Relaxed point defects in BeMg3Ga8Te16 (P-4)

Each is one defect in a periodic cell, named by the atoms that it adds and removes. Nearby atoms may have rearranged, and its site needn't be the most stable one. Unless it was free, the lattice is the bulk crystal's, which may come from another functional.

Mg in place of one Ga atom (Be4Ga31Mg13Te64, charge -1), relaxed in r2SCAN:
112
Lattice="8.6313 8.6313 -11.9058 8.6313 -8.6313 -11.9058 -8.6313 8.6313 -11.9058" pbc="T T T"
Te 8.756 6.58 -31.391
Mg 4.321 8.634 -29.743
Te 10.865 4.258 -28.122
Te 6.403 4.373 -28.123
Te 6.582 8.489 -28.132
Ga 6.512 10.738 -26.754
Te 12.851 2.07 -25.451
Te 4.22 10.704 -25.458
Te 4.222 2.076 -25.441
Te 4.407 6.559 -25.44
Te 8.569 6.555 -25.266
Te 8.697 2.092 -25.246
Be 8.615 0.004 -23.788
Ga 0.008 4.305 -23.774
Mg 4.317 4.317 -23.779
Ga 8.626 4.33 -23.774
Be 0.015 8.626 -23.788
Ga 4.321 8.639 -23.845
Ga 0.005 12.941 -23.778
Te 2.07 -0.105 -22.387
Te 10.715 -0.072 -22.352
Te 6.535 0.088 -22.351
Te 15.17 0.073 -22.37
Te 2.098 8.541 -22.351
Te 6.563 8.735 -22.389
Te 6.576 4.24 -22.158
Te 2.059 4.39 -22.158
Te 10.7 4.425 -22.169
Te 2.07 13.055 -22.164
Ga 6.52 -2.122 -20.881
Ga 2.121 2.072 -20.877
Ga 10.728 2.13 -20.87
Ga -2.096 6.5 -20.87
Ga 6.513 6.56 -20.878
Ga 2.11 10.752 -20.881
Ga -2.104 15.134 -20.886
Te 4.374 2.145 -19.601
Te 4.259 6.488 -19.602
Te 4.261 -2.234 -19.497
Te 12.895 -2.23 -19.501
Te 8.76 -2.047 -19.49
Te -0.131 2.053 -19.489
Te 8.495 2.067 -19.481
Te 12.995 2.237 -19.498
Te 0.136 6.568 -19.479
Te 8.763 6.582 -19.488
Te -0.129 10.68 -19.492
Te 4.367 10.864 -19.495
Ga 0.004 0.01 -17.859
Mg 4.325 0.026 -17.875
Ga 8.623 0.006 -17.858
Ga -4.315 4.317 -17.85
Mg 4.317 4.317 -17.86
Ga 0.008 8.629 -17.857
Mg 4.307 8.604 -17.873
Ga 8.628 8.623 -17.858
Mg 0.004 12.942 -17.88
Mg 0.026 4.305 -17.846
Mg 8.608 4.328 -17.846
Mg -4.319 8.628 -17.837
Te 10.861 -4.376 -16.216
Te 6.398 -4.261 -16.218
Te 6.577 -0.138 -16.231
Te 2.067 0.147 -16.238
Te 10.687 0.136 -16.232
Te 10.864 4.257 -16.22
Te -2.231 4.375 -16.222
Te -2.055 8.494 -16.229
Te 6.567 8.483 -16.236
Te 2.055 8.768 -16.232
Te 2.142 4.251 -16.119
Te 6.492 4.382 -16.119
Ga 2.129 -2.094 -14.858
Ga 6.503 10.725 -14.858
Ga 10.755 -2.102 -14.842
Ga 6.565 2.121 -14.849
Ga 2.067 6.512 -14.848
Ga -2.124 10.734 -14.84
Te 4.252 2.063 -13.562
Te 4.377 6.574 -13.558
Te 4.411 -2.065 -13.543
Te -4.222 6.563 -13.547
Te 8.691 -6.554 -13.355
Te 0.076 2.095 -13.359
Te 8.553 6.537 -13.36
Te 8.564 -2.09 -13.343
Te 8.728 2.063 -13.318
Te -0.098 6.57 -13.32
Mg 4.318 -4.314 -11.902
Be 0.001 0.018 -11.915
Ga 4.327 0.012 -11.947
Mg -4.315 4.316 -11.902
Ga -0.004 4.323 -11.873
Mg 4.316 4.317 -11.931
Ga -4.32 8.63 -11.938
Ga 4.305 8.626 -11.946
Be 8.629 8.612 -11.913
Te 2.094 -0.073 -10.465
Te 6.548 0.069 -10.448
Te 6.566 -4.427 -10.263
Te -2.068 4.206 -10.259
Te 6.557 4.206 -10.271
Te 2.075 4.424 -10.272
Ga 2.103 2.128 -8.98
Te 4.267 -2.235 -7.595
Te -0.127 2.054 -7.578
Te 4.364 2.232 -7.593
Ga -4.316 4.315 -5.963
Mg -0.003 4.322 -5.974
Ga 4.316 4.317 -5.953
Te 2.052 0.141 -4.321
Ga 2.119 -2.106 -2.941
